Relaxed structures from a DFT study of CHNH2 adsorbed on Si-terminated NbSi2(10-12)

They can include metastable forms and reference structures, such as a clean host or a free molecule. Learned potentials proposed many of the starting structures, and made any amorphous part.

A slab (CH3NNb27Si60), relaxed in rev-vdW-DF2 with the first 45 atoms held:
92
Lattice="14.3393 0 0 -4.658 10.7008 0 0 0 22.5" pbc="T T F"
Si 10.837 1.617 6
Si 6.56 2.243 6.037
Si -0.275 5.184 6
Si 9.787 5.81 6.037
Si 2.952 8.751 6
Si -1.325 9.377 6.037
Si 13.782 0.504 6.487
Si 2.67 4.071 6.487
Si 5.897 7.638 6.487
Nb 8.364 0.541 6.881
Si 4.105 1.081 6.863
Nb 11.592 4.108 6.881
Si 7.332 4.648 6.863
Nb 0.479 7.674 6.881
Si 10.559 8.215 6.863
Nb 0.284 2.986 7.313
Nb 3.511 6.553 7.313
Nb 6.738 10.12 7.313
Nb 1.702 0.082 7.744
Nb 4.929 3.648 7.744
Nb 8.156 7.215 7.744
Si 9.119 3.031 7.763
Si -1.993 6.598 7.763
Si 1.234 10.165 7.763
Si 12.238 1.901 8.138
Si 1.126 5.468 8.138
Si 4.353 9.035 8.138
Si 6.803 2.023 8.588
Si 2.526 2.649 8.626
Si 10.03 5.59 8.588
Si 5.753 6.216 8.626
Si -1.082 9.157 8.588
Si 8.981 9.783 8.626
Si 9.748 0.911 9.076
Si -1.364 4.478 9.076
Si 1.863 8.045 9.076
Nb 4.331 0.947 9.47
Si 0.071 1.487 9.451
Nb 7.558 4.514 9.47
Si 3.298 5.054 9.451
Nb 10.785 8.081 9.47
Si 6.525 8.621 9.451
Nb 10.589 3.393 9.901
Nb -0.523 6.96 9.901
Nb 2.704 10.526 9.901
Nb 12.003 0.49 10.302
Nb 0.895 4.053 10.335
Si 8.313 6.984 10.32
Nb 4.121 7.621 10.308
Si -2.806 10.553 10.313
Si 5.105 3.426 10.36
Si 8.21 2.305 10.73
Si 11.442 5.871 10.709
Si 0.341 9.434 10.705
Si 2.791 2.431 11.137
Si 12.843 3.052 11.164
Si 5.994 6.019 11.238
Si 1.73 6.628 11.193
Si 9.177 9.565 11.244
Si 4.945 10.182 11.163
Si 5.704 1.318 11.699
Si 8.893 4.883 11.748
Si -2.187 8.448 11.709
Nb 6.777 8.52 12.036
Nb 0.317 1.37 12.053
Nb 3.56 4.921 12.056
Si 10.472 1.889 12.195
Si -0.678 5.492 12.186
Si 2.569 9.032 12.213
Nb 3.336 0.178 12.395
Nb 9.797 7.332 12.406
Nb 6.538 3.809 12.529
Si 12.28 0.26 12.934
Nb 7.975 0.873 12.864
Nb 11.192 4.45 12.856
Si 4.394 7.372 12.93
Nb 0.078 8.02 12.852
Si 1.196 3.802 12.993
Si -3.706 9.736 13.204
Si 7.42 6.224 13.259
Si 3.203 2.507 13.503
Si 12.893 2.678 13.567
Si 8.973 3.247 13.614
Si 1.636 6.152 13.601
Si -2.205 6.861 13.604
Si 5.021 9.805 13.561
Si 1.03 10.415 13.61
C 4.523 3.746 14.046
N 5.767 3.171 14.525
H 5.743 2.153 14.693
H 4.214 4.597 14.669
H 6.18 3.651 15.328

A slab (CH3NNb27Si60), relaxed in rev-vdW-DF2 with the first 45 atoms held:
92
Lattice="14.3393 0 0 -4.658 10.7008 0 0 0 22.5" pbc="T T F"
Si 10.837 1.617 6
Si 6.56 2.243 6.037
Si -0.275 5.184 6
Si 9.787 5.81 6.037
Si 2.952 8.751 6
Si -1.325 9.377 6.037
Si 13.782 0.504 6.487
Si 2.67 4.071 6.487
Si 5.897 7.638 6.487
Nb 8.364 0.541 6.881
Si 4.105 1.081 6.863
Nb 11.592 4.108 6.881
Si 7.332 4.648 6.863
Nb 0.479 7.674 6.881
Si 10.559 8.215 6.863
Nb 0.284 2.986 7.313
Nb 3.511 6.553 7.313
Nb 6.738 10.12 7.313
Nb 1.702 0.082 7.744
Nb 4.929 3.648 7.744
Nb 8.156 7.215 7.744
Si 9.119 3.031 7.763
Si -1.993 6.598 7.763
Si 1.234 10.165 7.763
Si 12.238 1.901 8.138
Si 1.126 5.468 8.138
Si 4.353 9.035 8.138
Si 6.803 2.023 8.588
Si 2.526 2.649 8.626
Si 10.03 5.59 8.588
Si 5.753 6.216 8.626
Si -1.082 9.157 8.588
Si 8.981 9.783 8.626
Si 9.748 0.911 9.076
Si -1.364 4.478 9.076
Si 1.863 8.045 9.076
Nb 4.331 0.947 9.47
Si 0.071 1.487 9.451
Nb 7.558 4.514 9.47
Si 3.298 5.054 9.451
Nb 10.785 8.081 9.47
Si 6.525 8.621 9.451
Nb 10.589 3.393 9.901
Nb -0.523 6.96 9.901
Nb 2.704 10.526 9.901
Nb 11.999 0.494 10.302
Si 5.092 3.433 10.313
Nb 0.904 4.051 10.313
Si 8.31 6.986 10.317
Nb 4.119 7.623 10.301
Si -2.783 10.573 10.355
Si 8.22 2.3 10.703
Si 11.45 5.872 10.711
Si 0.338 9.424 10.701
Si 12.831 3.08 11.188
Si 5.959 5.997 11.248
Si 1.718 6.631 11.173
Si 9.164 9.54 11.195
Si 4.954 10.204 11.178
Si 2.725 2.406 11.324
Si 5.701 1.305 11.701
Si 8.945 4.897 11.703
Si -2.189 8.479 11.736
Nb 0.276 1.372 12.033
Nb 3.528 4.97 12.022
Nb 6.763 8.512 12.034
Si 10.464 1.893 12.209
Si -0.661 5.463 12.221
Si 2.611 8.998 12.165
Nb 6.606 3.768 12.384
Nb 9.807 7.327 12.397
Nb 3.384 0.198 12.581
Si 12.259 0.2 12.939
Nb 7.963 0.875 12.859
Si 1.138 3.796 12.945
Nb 11.193 4.45 12.866
Si 4.402 7.351 12.941
Nb 0.084 8.011 12.86
Si 4.288 2.808 13.226
Si 7.431 6.193 13.21
Si -3.851 9.755 13.198
Si 12.736 2.544 13.581
Si 8.918 3.284 13.585
Si 1.713 6.182 13.577
Si -2.188 6.857 13.606
Si 4.932 9.734 13.571
Si 1.125 10.316 13.599
C 3.983 1.495 14.486
H 1.89 1.473 14.636
N 2.73 0.885 14.703
H 4.756 1.283 15.231
H 2.668 0.206 15.467

A slab (CH3NNb27Si60), relaxed in rev-vdW-DF2 with the first 45 atoms held:
92
Lattice="14.3393 0 0 -4.658 10.7008 0 0 0 22.5" pbc="T T F"
Si 10.837 1.617 6
Si 6.56 2.243 6.037
Si -0.275 5.184 6
Si 9.787 5.81 6.037
Si 2.952 8.751 6
Si -1.325 9.377 6.037
Si 13.782 0.504 6.487
Si 2.67 4.071 6.487
Si 5.897 7.638 6.487
Nb 8.364 0.541 6.881
Si 4.105 1.081 6.863
Nb 11.592 4.108 6.881
Si 7.332 4.648 6.863
Nb 0.479 7.674 6.881
Si 10.559 8.215 6.863
Nb 0.284 2.986 7.313
Nb 3.511 6.553 7.313
Nb 6.738 10.12 7.313
Nb 1.702 0.082 7.744
Nb 4.929 3.648 7.744
Nb 8.156 7.215 7.744
Si 9.119 3.031 7.763
Si -1.993 6.598 7.763
Si 1.234 10.165 7.763
Si 12.238 1.901 8.138
Si 1.126 5.468 8.138
Si 4.353 9.035 8.138
Si 6.803 2.023 8.588
Si 2.526 2.649 8.626
Si 10.03 5.59 8.588
Si 5.753 6.216 8.626
Si -1.082 9.157 8.588
Si 8.981 9.783 8.626
Si 9.748 0.911 9.076
Si -1.364 4.478 9.076
Si 1.863 8.045 9.076
Nb 4.331 0.947 9.47
Si 0.071 1.487 9.451
Nb 7.558 4.514 9.47
Si 3.298 5.054 9.451
Nb 10.785 8.081 9.47
Si 6.525 8.621 9.451
Nb 10.589 3.393 9.901
Nb -0.523 6.96 9.901
Nb 2.704 10.526 9.901
Nb 12.011 0.506 10.338
Si 5.075 3.419 10.312
Nb 0.891 4.061 10.308
Si 8.306 6.997 10.314
Nb 4.118 7.627 10.309
Si -2.795 10.558 10.316
Si 8.215 2.301 10.71
Si 11.438 5.889 10.721
Si 0.335 9.44 10.712
Si 2.735 2.428 11.241
Si 12.841 3.11 11.207
Si 5.955 6.003 11.237
Si 1.728 6.636 11.178
Si 9.201 9.555 11.223
Si 4.955 10.198 11.186
Si 5.704 1.325 11.719
Si 8.94 4.918 11.702
Si -2.172 8.47 11.695
Nb 0.317 1.378 12.036
Nb 3.541 4.95 12.032
Nb 6.762 8.498 12.041
Si 10.513 1.876 12.244
Si -0.647 5.486 12.158
Si 2.572 9.03 12.205
Nb 3.356 0.206 12.407
Nb 6.566 3.777 12.379
Nb 9.804 7.341 12.403
Nb 7.967 0.861 12.873
Si 1.21 3.772 12.93
Si 4.387 7.329 12.949
Nb 0.077 8.011 12.864
Si 12.306 0.108 12.963
Nb 11.23 4.454 12.961
Si 4.176 2.636 13.215
Si 7.399 6.193 13.205
Si -3.691 9.768 13.209
Si 12.783 2.366 13.54
Si 8.83 3.252 13.465
Si 1.682 6.145 13.571
Si -2.2 6.915 13.59
Si 4.87 9.667 13.575
Si 1.03 10.42 13.605
C 12.542 3.713 14.751
N 11.237 4.008 15.239
H -0.978 4.31 15.161
H 10.67 3.228 15.581
H 11.172 4.813 15.866

A slab (CH3NNb27Si60), relaxed in rev-vdW-DF2 with the first 45 atoms held:
92
Lattice="14.3393 0 0 -4.658 10.7008 0 0 0 22.5" pbc="T T F"
Si 10.837 1.617 6
Si 6.56 2.243 6.037
Si -0.275 5.184 6
Si 9.787 5.81 6.037
Si 2.952 8.751 6
Si -1.325 9.377 6.037
Si 13.782 0.504 6.487
Si 2.67 4.071 6.487
Si 5.897 7.638 6.487
Nb 8.364 0.541 6.881
Si 4.105 1.081 6.863
Nb 11.592 4.108 6.881
Si 7.332 4.648 6.863
Nb 0.479 7.674 6.881
Si 10.559 8.215 6.863
Nb 0.284 2.986 7.313
Nb 3.511 6.553 7.313
Nb 6.738 10.12 7.313
Nb 1.702 0.082 7.744
Nb 4.929 3.648 7.744
Nb 8.156 7.215 7.744
Si 9.119 3.031 7.763
Si -1.993 6.598 7.763
Si 1.234 10.165 7.763
Si 12.238 1.901 8.138
Si 1.126 5.468 8.138
Si 4.353 9.035 8.138
Si 6.803 2.023 8.588
Si 2.526 2.649 8.626
Si 10.03 5.59 8.588
Si 5.753 6.216 8.626
Si -1.082 9.157 8.588
Si 8.981 9.783 8.626
Si 9.748 0.911 9.076
Si -1.364 4.478 9.076
Si 1.863 8.045 9.076
Nb 4.331 0.947 9.47
Si 0.071 1.487 9.451
Nb 7.558 4.514 9.47
Si 3.298 5.054 9.451
Nb 10.785 8.081 9.47
Si 6.525 8.621 9.451
Nb 10.589 3.393 9.901
Nb -0.523 6.96 9.901
Nb 2.704 10.526 9.901
Nb 12.007 0.487 10.297
Si 5.082 3.432 10.321
Nb 0.894 4.062 10.313
Si 8.321 6.996 10.318
Nb 4.129 7.623 10.313
Si -2.8 10.557 10.321
Si 8.224 2.306 10.708
Si 11.45 5.866 10.708
Si 0.337 9.438 10.712
Si 2.724 2.428 11.233
Si 12.843 3.067 11.182
Si 1.719 6.646 11.185
Si 9.183 9.56 11.25
Si 4.946 10.194 11.171
Si 5.966 5.989 11.289
Si 5.705 1.331 11.706
Si -2.176 8.464 11.714
Si 8.9 4.888 11.761
Nb 0.313 1.379 12.04
Nb 3.523 4.956 12.03
Nb 6.755 8.526 12.03
Si 10.491 1.88 12.184
Si -0.637 5.465 12.224
Si 2.57 9.037 12.234
Nb 3.357 0.207 12.401
Nb 9.819 7.33 12.407
Nb 6.568 3.747 12.455
Si 12.269 0.225 12.929
Nb 7.977 0.896 12.859
Nb 11.206 4.449 12.855
Si 4.371 7.372 12.945
Nb 0.083 8.03 12.871
Si 1.177 3.787 12.953
Si 4.144 2.637 13.209
Si -3.697 9.764 13.211
Si 7.466 6.324 13.262
Si 12.811 2.597 13.579
Si 1.677 6.159 13.58
Si -2.188 6.845 13.59
Si 4.961 9.778 13.578
Si 1.045 10.451 13.615
Si 8.929 3.277 13.656
C 6.946 4.945 14.418
H 6.088 5.136 15.074
N 8.093 4.304 15.157
H 8.696 4.963 15.674
H 7.732 3.61 15.825
